Relaxed structures from a DFT study of these cases:
- an O vacancy near the interface of amorphous HfO2 on amorphous InGa3Zn2O8
- an O vacancy with added 2 F near the interface of amorphous HfO2 on amorphous InGa3Zn2O8

They can include metastable forms and reference structures, such as a clean host or a free molecule. Learned potentials proposed many of the starting structures, and made any amorphous part.

A periodic cell (F2Ga30Hf40In10O159Zn20, charge +2), relaxed in r2SCAN:
261
Lattice="11 0 0 0 11 0 0 0 25.96" pbc="T T T"
O 6.323 8.281 0.004
Ga 0.922 4.781 0.163
O 2.03 1.366 0.416
Ga 1.777 9.339 0.556
O 4.476 10.974 0.645
O 4.494 5.742 0.746
O 0.563 7.964 0.74
O 10.265 5.754 0.942
O 3.449 8.473 0.889
Zn 4.681 1.911 1.016
In 9.551 2.671 1.135
O 7.602 9.997 1.313
O 1.838 5.457 1.682
O 7.18 5.828 1.693
Zn 7.051 7.925 1.795
In 9.706 9.862 1.756
O 0.887 10.406 1.843
Zn 7.16 0.793 1.873
O 6.29 2.602 2.075
Zn 5.683 4.594 2.078
Ga 4.495 9.786 2.082
Ga 1.568 1.317 2.205
Ga 0.495 6.738 2.228
O 0.536 2.936 2.344
O 9.003 7.781 2.328
O 9.233 0.959 2.356
In 3.452 6.806 2.441
O 3.323 2.131 2.451
Ga 8.868 5.66 2.58
O 8.87 3.783 2.728
Zn 2.688 3.916 2.733
O 5.217 8.106 2.869
O 5.725 0.032 3.123
O 1.661 7.882 3.1
O 3.23 10.229 3.348
O 4.281 4.986 3.416
O 10.591 5.797 3.556
Zn 7.466 2.862 3.675
Ga 1.411 9.679 3.677
Ga 0.169 4.054 3.847
Zn 4.082 0.962 3.86
O 10.235 9.707 3.919
O 1.153 0.745 4.048
O 8.137 6.1 4.32
In 10.053 0.855 4.418
O 1.905 4.3 4.546
In 9.054 7.989 4.487
Ga 6.754 10.623 4.57
Ga 5.418 7.873 4.721
O 7.086 8.86 4.748
O 8.003 1.003 4.931
O 3.427 6.97 4.867
O 10.284 2.956 5.031
O 6.548 3.563 5.161
Ga 3.457 5.125 5.183
O 3.652 1.875 5.426
Ga 7.177 5.21 5.563
O 1.584 9.37 5.553
O 5.814 6.413 5.733
O 5.891 0.26 6.056
In 1.824 1.152 6.056
Ga 2.737 8.101 6.128
Zn 4.993 2.931 6.237
O 4.565 8.733 6.348
O 9.749 7.913 6.441
O 10.758 0.326 6.52
Zn 0.001 9.337 6.692
Ga 7.467 1.18 6.786
Ga 10.443 3.409 6.798
O 4.007 4.554 6.866
Ga 4.729 10.407 7.16
O 7.926 5.219 7.274
O 10.535 5.154 7.288
O 1.005 2.594 7.351
Zn 5.651 7.264 7.417
O 2.998 10.966 7.426
O 9.052 2.339 7.548
O 6.279 2.359 7.616
Ga 9.12 6.633 7.604
O 2.03 7.487 7.713
O 8.29 10.794 7.797
Ga 9.925 0.65 8.198
Zn 0.934 5.914 8.248
O 7.4 7.681 8.213
In 7.687 3.648 8.683
O 0.379 9.851 8.66
O 5.746 10.442 8.688
Ga 4.187 4.694 8.798
O 4.549 6.687 8.893
Ga 7.457 9.443 8.854
Ga 2.185 10.328 8.948
Zn 1.781 2.651 9.021
Zn 5.458 1.595 9.217
O 3.785 2.866 9.157
O 10.197 6.918 9.196
Ga 2.854 7.409 9.449
O 6 4.648 9.599
O 2.376 5.479 9.573
O 3.461 9.19 9.634
O 1.96 0.784 9.998
O 9.915 1.044 10.027
Ga 10.716 8.701 10.002
O 7.174 2.061 10.092
O 8.953 9.355 10.115
In 6.33 6.667 10.187
O 8.864 4.175 10.437
O 6.448 8.844 10.485
O 1.332 7.846 10.587
Ga 4.909 9.931 10.633
Ga 9.565 5.885 10.667
O 4.854 0.765 10.819
O 1.177 3.159 10.765
Ga 8.321 0.938 11.01
Zn 0.481 0.45 11.141
In 3.285 2.039 11.243
O 8.16 6.878 11.186
Ga 1.857 4.843 11.399
Zn 7.233 3.493 11.56
O 3.564 4.081 11.659
O 10.984 5.33 11.669
Ga 7.984 8.819 11.677
O 0.073 9.614 11.847
O 5.074 6.756 11.873
In 10.287 3.154 12.009
O 7.725 10.681 12.211
O 4.628 9.497 12.405
O 8.346 2.116 12.49
Ga 4.741 5.117 12.522
Ga 1.131 8.06 12.482
O 10.969 1.3 12.81
O 2.109 6.341 12.803
O 2.806 0.941 12.934
O 6.245 4.18 12.96
Zn 5.708 8.104 13.184
O 1.282 3.722 13.329
O 10.589 7.422 13.394
O 7.611 8.245 13.375
Zn 10.362 10.42 13.464
Zn 3.461 10.239 13.637
O 9.701 4.21 13.789
Hf 0.25 5.527 13.857
O 2.133 8.646 14.021
Hf 7.41 0.811 14.088
Hf 1.545 1.94 14.111
O 4.298 5.266 14.364
Zn 8.947 7.467 14.556
O 5.727 2.038 14.676
Hf 3.175 6.938 14.7
O 8.919 10.675 14.738
O 4.92 7.974 14.941
Hf 5.737 4.03 15.026
O 0.534 10.815 15.039
O 8.463 2.141 15.327
O 1.657 5.685 15.347
O 6.123 10.625 15.262
O 3.023 2.455 15.483
O 3.308 10.588 15.53
O 7.326 5.076 15.576
O 10.066 5.97 15.593
O 0.384 2.205 15.76
Hf 9.129 4.097 15.789
Hf 9.933 0.854 16.111
Hf 4.601 1.014 16.098
O 7.943 7.895 16.149
Hf 1.563 9.474 16.14
Hf 6.161 8.878 16.43
O 2.687 7.683 16.585
O 10.984 8.128 16.682
O 5.401 3.928 17.002
O 10.955 4.14 17.032
Hf 1.828 3.01 17.142
Hf 0.688 6.229 17.065
O 5.456 7.187 17.516
O 10.116 10.393 17.508
O 5.94 1.193 17.606
O 8.436 4.282 17.697
Hf 9.136 8.504 17.74
Hf 6.844 5.643 17.777
O 9.494 1.838 17.888
O 3.489 1.877 17.874
O 4.944 9.704 17.945
O 7.49 9.705 17.896
O 2.157 10.083 17.88
O 2.18 4.849 17.999
Hf 3.657 8.101 18.433
O 1.019 1.816 18.547
O 8.224 6.856 18.67
Hf 5.277 2.844 18.78
Hf 10.065 3.645 18.871
O 10.742 5.777 18.877
O 1.637 7.527 18.986
Hf 6.388 10.92 19.228
Hf 10.034 0.422 19.263
Hf 2.661 0.502 19.293
O 6.047 4.79 19.381
O 10.12 8.436 19.545
O 3.831 6.485 19.677
O 6.908 2.091 19.794
Hf 1.766 5.628 19.908
O 4.622 0.912 19.98
O 3.234 9.421 20.103
O 0.755 10.795 20.138
O 8.338 10.794 20.137
O 8.815 4.526 20.203
O 0.696 3.922 20.307
O 4.167 3.443 20.383
Hf 9.471 6.482 20.418
O 9.806 2.099 20.488
Hf 0.946 8.79 20.534
O 6.139 9.696 20.934
O 2.361 1.627 21.05
Hf 4.742 5.305 21.139
Hf 7.66 3.219 21.267
O 0.397 6.79 21.266
O 8.078 7.627 21.337
Hf 0.551 2.275 21.51
O 2.649 5.583 21.731
Hf 8.126 9.586 21.809
Hf 4.175 1.975 21.945
O 6.641 4.852 21.941
Hf 4.365 9.019 21.868
O 10.251 9.488 21.927
O 5.299 7.135 22.049
O 2.274 8.425 22.169
O 9.162 5.565 22.426
O 6.204 2.134 22.476
O 4.238 10.928 22.511
O 4.252 3.962 22.841
Hf 7.239 6.582 22.923
O 0.562 0.82 23.042
O 8.605 2.813 23.026
O 0.391 3.4 23.134
Hf 1.609 6.749 23.063
O 7.237 8.598 23.505
O 8.628 10.723 23.506
Hf 10.642 10.183 23.782
O 3.166 1.7 23.866
Hf 9.675 4.315 23.941
O 0.257 8.177 23.952
O 4.309 8.94 24.044
Hf 6.998 2.14 24.331
O 3.122 6.351 24.37
O 0.316 5.723 24.511
O 5.826 5.881 24.486
O 6.093 0.295 24.602
Hf 3.911 10.885 24.554
Hf 1.265 2.003 24.661
Hf 4.12 4.456 24.711
O 8.526 6.284 24.676
O 1.913 10.233 24.916
Hf 7.435 9.847 25.119
O 2.327 3.817 25.338
Hf 4.635 7.415 25.342
F 10.654 0.715 25.386
O 5.4 2.965 25.365
O 8.186 3.655 25.374
Hf 10.159 7.291 25.381
O 9.469 9.266 25.533
O 10.803 3.314 25.605
F 8.132 1.126 25.827
Zn 7.215 5.308 25.812

A periodic cell (F2Ga30Hf40In10O159Zn20), relaxed in r2SCAN:
261
Lattice="11 0 0 0 11 0 0 0 25.96" pbc="T T T"
F 8.146 1.638 0.098
Ga 0.879 4.868 0.067
O 6.145 8.451 0.132
O 1.001 1.595 0.624
Ga 1.754 9.427 0.606
O 4.471 5.735 0.74
O 4.144 10.987 0.729
O 10.256 5.928 0.912
O 0.219 8.326 0.889
O 3.343 8.44 0.891
Zn 4.784 1.882 0.958
O 7.848 10.133 1.158
In 10.032 2.484 1.267
O 1.774 5.551 1.593
O 7.161 5.742 1.619
Zn 7.315 0.872 1.838
Zn 6.969 7.793 1.768
In 9.786 9.78 1.889
Zn 5.649 4.52 2.034
O 1.103 10.434 2.031
Ga 4.481 9.747 2.097
O 6.244 2.577 2.178
Ga 0.467 6.811 2.201
Ga 1.61 1.319 2.323
O 3.32 2.091 2.348
In 3.435 6.75 2.426
O 8.836 7.783 2.367
O 9.391 0.895 2.484
Ga 8.867 5.634 2.499
O 0.691 3.088 2.62
O 8.962 3.757 2.564
Zn 2.611 3.882 2.787
O 5.202 8.043 2.852
O 5.833 10.973 2.997
O 1.696 7.866 3.08
O 4.239 4.929 3.395
Zn 7.578 2.954 3.603
O 10.557 5.898 3.555
O 3.401 10.148 3.554
Zn 4.203 0.997 3.786
Ga 1.56 9.645 3.758
Ga 0.167 4.199 4.02
O 10.249 9.622 4.005
O 1.206 0.739 4.162
O 8.123 6 4.273
In 10.108 0.808 4.533
In 9.021 7.901 4.508
Ga 6.772 10.575 4.517
O 1.901 4.431 4.664
Ga 5.383 7.836 4.724
O 7.052 8.807 4.766
O 3.474 6.96 4.869
O 8.05 0.892 4.97
O 10.22 3.012 5.074
O 6.628 3.505 5.127
Ga 3.525 5.113 5.209
O 3.698 1.964 5.317
Ga 7.196 5.158 5.568
O 1.591 9.27 5.602
O 5.835 6.367 5.725
O 5.862 0.221 5.984
In 1.934 1.235 6.081
Zn 5.067 2.898 6.211
Ga 2.76 8.028 6.178
O 4.577 8.662 6.401
O 9.724 7.871 6.463
O 10.822 0.318 6.584
Zn 10.98 9.308 6.682
Ga 7.459 1.086 6.776
Ga 10.436 3.384 6.851
O 4.094 4.527 6.878
Ga 4.756 10.355 7.141
O 1.061 2.655 7.336
O 10.53 5.135 7.329
O 7.93 5.174 7.285
Zn 5.672 7.199 7.426
O 3.035 10.964 7.411
O 6.318 2.297 7.59
O 9.086 2.289 7.593
Ga 9.118 6.597 7.643
O 2.049 7.402 7.744
O 8.314 10.727 7.795
Ga 9.925 0.604 8.227
O 7.41 7.623 8.245
Zn 0.938 5.858 8.305
O 5.789 10.391 8.643
In 7.692 3.584 8.684
O 0.394 9.788 8.666
Ga 4.212 4.643 8.812
O 4.564 6.629 8.908
Ga 7.455 9.396 8.875
Ga 2.197 10.294 8.917
Zn 1.783 2.639 9.037
Zn 5.473 1.509 9.198
O 3.782 2.837 9.158
O 10.208 6.891 9.226
Ga 2.871 7.361 9.48
O 6.02 4.591 9.621
O 2.385 5.435 9.619
O 3.477 9.151 9.592
O 1.958 0.749 9.968
Ga 10.726 8.67 10.028
O 9.92 0.984 10.052
O 7.191 2.016 10.086
O 8.953 9.309 10.143
In 6.333 6.619 10.21
O 8.878 4.143 10.44
O 6.437 8.808 10.501
O 1.352 7.82 10.612
Ga 9.566 5.854 10.688
Ga 4.88 9.871 10.687
O 4.858 0.693 10.814
O 1.141 3.114 10.767
Ga 8.318 0.903 11.024
Zn 0.507 0.427 11.149
In 3.316 1.97 11.221
O 8.158 6.836 11.201
Ga 1.856 4.769 11.435
Zn 7.209 3.447 11.531
O 3.561 3.997 11.698
O 10.992 5.309 11.685
Ga 7.967 8.778 11.706
O 5.065 6.676 11.873
O 0.096 9.588 11.866
In 10.258 3.134 12.01
O 7.71 10.651 12.22
O 4.527 9.356 12.4
O 8.33 2.087 12.503
Ga 4.739 5.051 12.536
Ga 1.146 8.023 12.501
O 10.94 1.273 12.8
O 2.128 6.304 12.827
O 2.762 0.89 12.907
O 6.271 4.149 12.964
Zn 5.699 8.043 13.196
O 1.286 3.7 13.31
O 10.595 7.385 13.4
O 7.603 8.215 13.399
Zn 10.369 10.396 13.468
Zn 3.452 10.2 13.634
O 9.707 4.193 13.799
Hf 0.264 5.5 13.868
Hf 7.412 0.789 14.081
Hf 1.517 1.903 14.086
O 2.106 8.602 14.066
O 4.331 5.222 14.389
Zn 8.925 7.391 14.54
O 5.716 2.022 14.675
Hf 3.193 6.901 14.71
O 8.933 10.664 14.734
Hf 5.808 4.016 15.026
O 4.93 7.925 14.973
O 0.576 10.853 15.042
O 6.126 10.598 15.245
O 8.434 2.121 15.333
O 1.683 5.634 15.364
O 2.981 2.382 15.466
O 3.319 10.538 15.532
O 7.395 5.048 15.585
O 10.103 5.926 15.613
O 0.292 2.29 15.687
Hf 9.2 4.035 15.815
Hf 9.938 0.854 16.099
Hf 4.6 0.978 16.078
Hf 1.563 9.459 16.142
O 7.968 7.847 16.166
Hf 6.19 8.849 16.408
O 2.706 7.656 16.591
O 0.003 8.099 16.684
O 5.437 3.967 17.01
Hf 1.828 3.005 17.108
O 10.988 4.132 17.089
Hf 0.71 6.207 17.075
O 5.507 7.17 17.542
O 10.168 10.367 17.462
O 5.948 1.196 17.565
O 8.479 4.272 17.716
Hf 9.155 8.492 17.729
O 3.515 1.893 17.845
Hf 6.895 5.614 17.786
O 9.513 1.814 17.867
O 4.966 9.691 17.907
O 7.528 9.715 17.859
O 2.161 10.057 17.887
O 2.213 4.825 18.002
Hf 3.718 8.061 18.409
O 1.069 1.756 18.462
O 8.259 6.864 18.697
Hf 5.282 2.836 18.759
Hf 10.087 3.639 18.91
O 10.775 5.795 18.914
O 1.683 7.507 18.958
Hf 10.043 0.362 19.241
Hf 6.401 10.933 19.184
Hf 2.688 0.512 19.257
O 6.172 4.721 19.422
O 3.854 6.429 19.641
O 10.156 8.511 19.555
O 6.924 2.085 19.735
O 4.633 0.927 19.94
Hf 1.776 5.6 19.902
O 3.263 9.406 20.072
O 8.325 10.804 20.118
O 0.775 10.79 20.162
O 0.753 3.887 20.304
O 8.904 4.554 20.269
O 9.914 2.049 20.376
O 4.219 3.462 20.399
Hf 1.045 8.774 20.44
Hf 9.458 6.564 20.46
O 6.092 9.756 20.893
O 2.402 1.644 21.006
Hf 7.542 3.352 21.159
Hf 4.713 5.342 21.177
O 0.408 6.853 21.259
O 8.059 7.753 21.355
Hf 0.57 2.206 21.493
O 2.648 5.61 21.729
Hf 4.36 9.076 21.87
Hf 8.015 9.745 21.874
Hf 4.158 2.028 21.979
O 6.606 4.958 21.966
O 5.239 7.205 22.016
O 2.273 8.479 22.13
O 10.078 9.616 22.094
O 6.179 2.197 22.428
O 9.131 5.753 22.475
O 4.268 10.996 22.549
O 8.72 2.783 22.707
O 4.209 3.972 22.867
Hf 7.217 6.691 22.934
O 0.72 0.804 22.991
O 0.418 3.352 23.122
Hf 1.63 6.79 23.061
O 8.096 0.126 23.485
O 7.046 8.711 23.473
Hf 9.652 4.301 23.758
Hf 10.837 10.175 23.816
O 3.141 1.727 24.002
O 4.204 8.96 24.05
Hf 7.191 2.006 24.136
O 0.484 8.238 24.065
O 0.243 5.784 24.415
O 3.048 6.354 24.415
O 5.745 5.976 24.464
Hf 3.901 10.911 24.589
Hf 1.194 2.055 24.671
O 8.377 6.605 24.747
O 7.946 3.857 24.762
Hf 4.124 4.416 24.77
O 5.974 0.383 24.877
F 10.319 0.836 24.993
O 1.829 10.407 25.004
O 9.391 9.302 25.11
Hf 7.362 9.875 25.111
O 2.274 3.815 25.349
Hf 4.56 7.43 25.334
Hf 10.121 7.36 25.305
O 5.398 3.01 25.418
O 10.62 3.52 25.54
Zn 7.176 5.304 25.72

A periodic cell (F2Ga30Hf40In10O159Zn20), relaxed in r2SCAN:
261
Lattice="11 0 0 0 11 0 0 0 25.96" pbc="T T T"
F 8.155 1.613 0.038
Ga 0.905 4.846 0.075
O 6.224 8.376 0.053
O 1.066 1.63 0.644
Ga 1.779 9.441 0.576
O 4.312 0.03 0.684
O 4.495 5.755 0.742
O 10.265 5.889 0.928
O 0.399 8.203 0.854
O 3.405 8.495 0.897
Zn 4.78 1.926 1.014
O 7.707 10.108 1.218
In 10.058 2.499 1.287
O 1.818 5.524 1.598
O 7.176 5.828 1.678
Zn 7.287 0.883 1.827
Zn 7.024 7.934 1.79
In 9.772 9.802 1.782
O 1.055 10.427 1.989
O 6.279 2.629 2.126
Zn 5.688 4.584 2.058
Ga 4.496 9.801 2.1
Ga 0.518 6.791 2.203
Ga 1.623 1.316 2.341
O 8.916 7.822 2.336
O 9.371 0.892 2.446
O 3.332 2.107 2.373
In 3.47 6.784 2.433
Ga 8.898 5.642 2.5
O 0.696 3.09 2.643
O 8.959 3.763 2.567
Zn 2.621 3.908 2.781
O 5.229 8.104 2.855
O 5.803 0.039 3.052
O 1.727 7.85 3.115
O 4.261 4.954 3.397
O 3.343 10.2 3.49
Zn 7.582 2.958 3.606
O 10.588 5.903 3.56
Ga 1.504 9.639 3.733
Zn 4.181 1.004 3.834
Ga 0.191 4.209 4.042
O 10.3 9.642 3.958
O 1.202 0.75 4.154
O 8.167 6.032 4.277
In 10.11 0.812 4.506
In 9.078 7.928 4.483
Ga 6.79 10.607 4.526
O 1.927 4.449 4.668
Ga 5.428 7.867 4.722
O 7.1 8.839 4.736
O 3.514 6.986 4.873
O 8.062 0.933 4.965
O 10.23 3.02 5.08
O 6.62 3.539 5.111
Ga 3.546 5.141 5.208
O 3.69 1.963 5.364
Ga 7.224 5.181 5.557
O 1.61 9.303 5.594
O 5.874 6.401 5.72
O 5.891 0.236 6.005
In 1.917 1.215 6.092
Zn 5.073 2.921 6.216
Ga 2.783 8.062 6.166
O 4.604 8.694 6.391
O 9.748 7.887 6.453
O 10.822 0.322 6.573
Zn 0.008 9.315 6.691
Ga 7.483 1.113 6.786
Ga 10.442 3.392 6.856
O 4.116 4.559 6.877
Ga 4.77 10.38 7.154
O 1.056 2.647 7.347
O 10.546 5.148 7.319
O 7.948 5.187 7.279
Zn 5.681 7.214 7.424
O 3.042 10.967 7.423
O 6.329 2.322 7.589
O 9.091 2.297 7.598
Ga 9.129 6.616 7.632
O 2.064 7.434 7.734
O 8.326 10.741 7.796
Ga 9.942 0.608 8.231
O 7.423 7.641 8.237
Zn 0.95 5.886 8.288
In 7.699 3.605 8.687
O 0.398 9.814 8.671
O 5.798 10.411 8.659
Ga 4.218 4.663 8.81
O 4.571 6.65 8.904
Ga 7.464 9.411 8.874
Ga 2.206 10.309 8.934
Zn 1.788 2.657 9.042
Zn 5.478 1.537 9.2
O 3.787 2.858 9.156
O 10.216 6.906 9.219
Ga 2.878 7.38 9.477
O 6.024 4.61 9.619
O 2.389 5.457 9.612
O 3.484 9.167 9.605
O 1.962 0.767 9.979
Ga 10.729 8.687 10.029
O 9.927 0.997 10.056
O 7.197 2.034 10.085
O 8.957 9.324 10.143
In 6.337 6.635 10.211
O 8.881 4.156 10.441
O 6.443 8.818 10.498
O 1.355 7.836 10.608
Ga 9.571 5.868 10.68
Ga 4.894 9.894 10.688
O 4.863 0.718 10.815
O 1.141 3.134 10.77
Ga 8.32 0.917 11.022
Zn 0.511 0.444 11.161
In 3.32 1.99 11.226
O 8.164 6.849 11.197
Ga 1.851 4.793 11.43
Zn 7.213 3.459 11.538
O 3.554 4.019 11.693
O 10.989 5.323 11.687
Ga 7.968 8.79 11.704
O 5.064 6.694 11.869
O 0.095 9.6 11.863
In 10.262 3.141 12.015
O 7.706 10.663 12.215
O 4.545 9.385 12.403
O 8.332 2.096 12.503
Ga 4.736 5.069 12.53
Ga 1.141 8.033 12.5
O 10.946 1.286 12.815
O 2.118 6.315 12.828
O 2.768 0.909 12.911
O 6.254 4.149 12.962
Zn 5.696 8.056 13.2
O 1.279 3.712 13.323
O 10.59 7.401 13.402
O 7.6 8.225 13.395
Zn 10.354 10.401 13.463
Zn 3.456 10.213 13.632
O 9.699 4.198 13.802
Hf 0.246 5.512 13.871
Hf 7.4 0.795 14.079
Hf 1.531 1.922 14.096
O 2.107 8.612 14.061
O 4.306 5.232 14.377
Zn 8.913 7.409 14.544
O 5.707 2.02 14.673
Hf 3.175 6.907 14.713
O 8.915 10.667 14.731
Hf 5.766 4.012 15.025
O 4.908 7.933 14.968
O 0.542 10.827 15.039
O 6.111 10.606 15.249
O 8.436 2.128 15.329
O 1.658 5.647 15.368
O 2.998 2.416 15.476
O 3.297 10.562 15.524
O 7.352 5.055 15.579
O 10.072 5.944 15.61
O 0.335 2.245 15.722
Hf 9.153 4.061 15.813
Hf 9.927 0.853 16.093
Hf 4.592 0.984 16.09
Hf 1.553 9.458 16.131
O 7.926 7.842 16.163
Hf 6.154 8.855 16.415
O 2.677 7.658 16.599
O 10.98 8.111 16.68
O 5.402 3.951 17.001
Hf 1.818 3.009 17.126
O 10.961 4.134 17.066
Hf 0.688 6.217 17.079
O 10.118 10.379 17.474
O 5.948 1.215 17.576
O 5.464 7.193 17.551
O 8.445 4.277 17.715
Hf 9.125 8.488 17.721
Hf 6.855 5.639 17.774
O 9.499 1.834 17.864
O 3.496 1.881 17.858
O 4.928 9.726 17.898
O 7.489 9.703 17.863
O 2.147 10.067 17.874
O 2.181 4.836 18.011
Hf 3.662 8.093 18.43
O 1.038 1.79 18.508
O 8.232 6.849 18.68
Hf 5.271 2.85 18.769
Hf 10.066 3.644 18.898
O 10.746 5.776 18.906
O 1.633 7.53 18.992
Hf 10.027 0.403 19.231
Hf 6.381 10.934 19.177
Hf 2.679 0.496 19.268
O 6.081 4.772 19.39
O 10.112 8.446 19.525
O 3.813 6.457 19.652
O 6.908 2.102 19.767
Hf 1.757 5.624 19.919
O 4.631 0.93 19.953
O 3.253 9.438 20.081
O 0.752 10.805 20.133
O 8.317 10.803 20.094
O 0.724 3.897 20.32
O 8.861 4.529 20.262
O 9.85 2.071 20.426
O 4.179 3.452 20.394
Hf 9.446 6.505 20.444
Hf 0.932 8.796 20.507
O 6.1 9.714 20.863
O 2.392 1.613 21.028
Hf 4.717 5.33 21.144
Hf 7.595 3.273 21.232
O 0.376 6.812 21.277
O 8.025 7.656 21.32
Hf 0.566 2.207 21.483
O 2.634 5.61 21.744
Hf 8.049 9.615 21.769
O 6.609 4.902 21.949
Hf 4.36 9.055 21.859
O 10.183 9.478 21.897
Hf 4.167 2.006 21.963
O 5.239 7.172 22.006
O 2.27 8.463 22.125
O 6.184 2.171 22.474
O 9.112 5.687 22.504
O 4.294 10.974 22.53
O 8.662 2.744 22.876
O 4.219 3.97 22.859
Hf 7.196 6.648 22.942
O 0.645 0.753 22.97
O 0.41 3.309 23.134
Hf 1.607 6.805 23.057
O 7.027 8.693 23.413
O 8.539 10.749 23.448
Hf 10.589 10.216 23.714
Hf 9.668 4.282 23.811
O 3.154 1.707 23.959
O 0.354 8.275 23.989
O 4.211 8.955 24.04
Hf 7.034 2.228 24.3
O 0.264 5.783 24.441
O 3.049 6.362 24.417
O 5.742 5.973 24.453
Hf 3.936 10.907 24.57
O 6.137 0.358 24.745
Hf 1.211 1.982 24.673
Hf 4.091 4.465 24.733
O 8.382 6.734 24.744
O 7.947 3.996 24.88
O 1.923 10.469 25.028
F 10.365 0.86 25.051
Hf 7.43 9.827 25.081
O 2.288 3.796 25.327
Hf 10.159 7.365 25.35
Hf 4.572 7.452 25.343
O 5.39 3.003 25.373
O 9.473 9.347 25.44
O 10.647 3.501 25.556
Zn 7.194 5.504 25.771
